Relaxed structures: Fm-3m Pt(100) on P42/mnm RuO2(110)

5 cells of Pt(100) on 2 of RuO2(110), with [031] along [001]; the film is strained by +1.6% and +0.0% in the plane and −1.2% along its normal. The learned potential PET-MAD placed the film on the substrate, for up to three pairs of terminations. DFT then relaxed up to 6 Å on each side of the interface, with the rest of the substrate held and the rest of the film rigid, and the same atoms of each slab alone.

The interface (O32Pt30Ru16), relaxed in r2SCAN+rVV10:
78
Lattice="6.2205 0 0 0 6.3195 0 0 0 38.4" pbc="T T F"
O 3.106 0.005 7.666
O 6.216 0.005 7.666
Ru 1.553 0.001 8.759
Ru 4.663 0.001 8.759
O 1.556 1.961 8.791
O 4.666 1.961 8.791
O 1.558 4.363 8.789
O 4.668 4.363 8.789
Ru 0.002 3.162 8.935
Ru 3.112 3.162 8.935
O 0.002 0.001 10.049
O 3.112 0.001 10.049
O 3.109 3.159 10.804
O 6.219 3.159 10.804
Ru 0.001 0.002 11.988
Ru 3.112 0.002 11.988
O 1.556 1.221 12.003
O 4.667 1.221 12.003
Ru 1.555 3.16 12.018
Ru 4.665 3.16 12.018
O 1.557 5.1 12.004
O 4.667 5.1 12.004
O 0 3.16 13.238
O 3.11 3.16 13.238
O 0 0 13.938
O 3.11 0 13.938
Ru 3.111 3.165 15.144
Ru 6.219 3.165 15.143
O 1.558 4.39 15.15
O 4.662 4.395 15.142
Ru 4.671 0.005 15.197
O 1.556 1.931 15.178
O 4.666 1.934 15.172
Ru 1.556 6.312 15.199
O 0.002 6.297 16.432
O 3.128 6.306 16.436
O 6.201 3.247 17.046
O 3.132 3.217 17.059
O 1.565 1.282 18.23
Ru 1.565 3.189 18.232
O 4.709 1.243 18.301
Ru 4.665 3.171 18.277
Ru 0.048 0.049 18.407
Ru 3.116 0.065 18.371
O 1.588 5.129 18.358
O 4.67 5.134 18.648
O 0.021 3.163 19.37
O 3.069 3.042 19.581
Pt 4.726 5.472 20.887
Pt 0.933 0.307 21.002
Pt 3.365 1.476 20.992
Pt 2.325 4.258 21.107
Pt 5.919 2.723 21.211
Pt 5.352 0.919 23.016
Pt 1.644 2.221 23.033
Pt 4.13 3.491 23.026
Pt 0.396 4.747 22.973
Pt 2.895 6.042 22.992
Pt 1.019 0.307 24.941
Pt 3.497 1.579 24.943
Pt 5.997 2.851 24.938
Pt 2.279 4.13 24.939
Pt 4.767 5.382 24.955
Pt 5.377 0.952 26.869
Pt 1.645 2.216 26.869
Pt 4.133 3.479 26.869
Pt 0.401 4.743 26.869
Pt 2.889 6.007 26.869
Pt 1.024 0.318 28.806
Pt 3.512 1.582 28.806
Pt 6 2.846 28.806
Pt 2.268 4.11 28.806
Pt 4.756 5.374 28.806
Pt 5.377 0.951 30.695
Pt 1.644 2.215 30.695
Pt 4.133 3.479 30.695
Pt 0.4 4.743 30.695
Pt 2.889 6.007 30.695

The strained slab of Fm-3m Pt(100) alone (Pt30), relaxed in r2SCAN+rVV10:
30
Lattice="6.2205 0 0 0 6.3195 0 0 0 23.04" pbc="T T F"
Pt 1.06 0.32 6.727
Pt 3.546 1.583 6.728
Pt 6.034 2.848 6.727
Pt 2.303 4.112 6.728
Pt 4.79 5.375 6.728
Pt 5.412 0.949 8.613
Pt 1.68 2.214 8.614
Pt 4.168 3.477 8.614
Pt 0.435 4.741 8.614
Pt 2.924 6.005 8.615
Pt 1.055 0.318 10.552
Pt 3.544 1.581 10.551
Pt 6.032 2.845 10.551
Pt 2.299 4.109 10.551
Pt 4.788 5.373 10.551
Pt 5.411 0.95 12.487
Pt 1.679 2.214 12.487
Pt 4.167 3.478 12.487
Pt 0.435 4.742 12.487
Pt 2.923 6.005 12.487
Pt 1.058 0.317 14.424
Pt 3.546 1.581 14.424
Pt 6.034 2.844 14.424
Pt 2.302 4.108 14.424
Pt 4.79 5.372 14.424
Pt 5.411 0.95 16.313
Pt 1.678 2.213 16.313
Pt 4.167 3.477 16.313
Pt 0.434 4.741 16.313
Pt 2.923 6.005 16.313
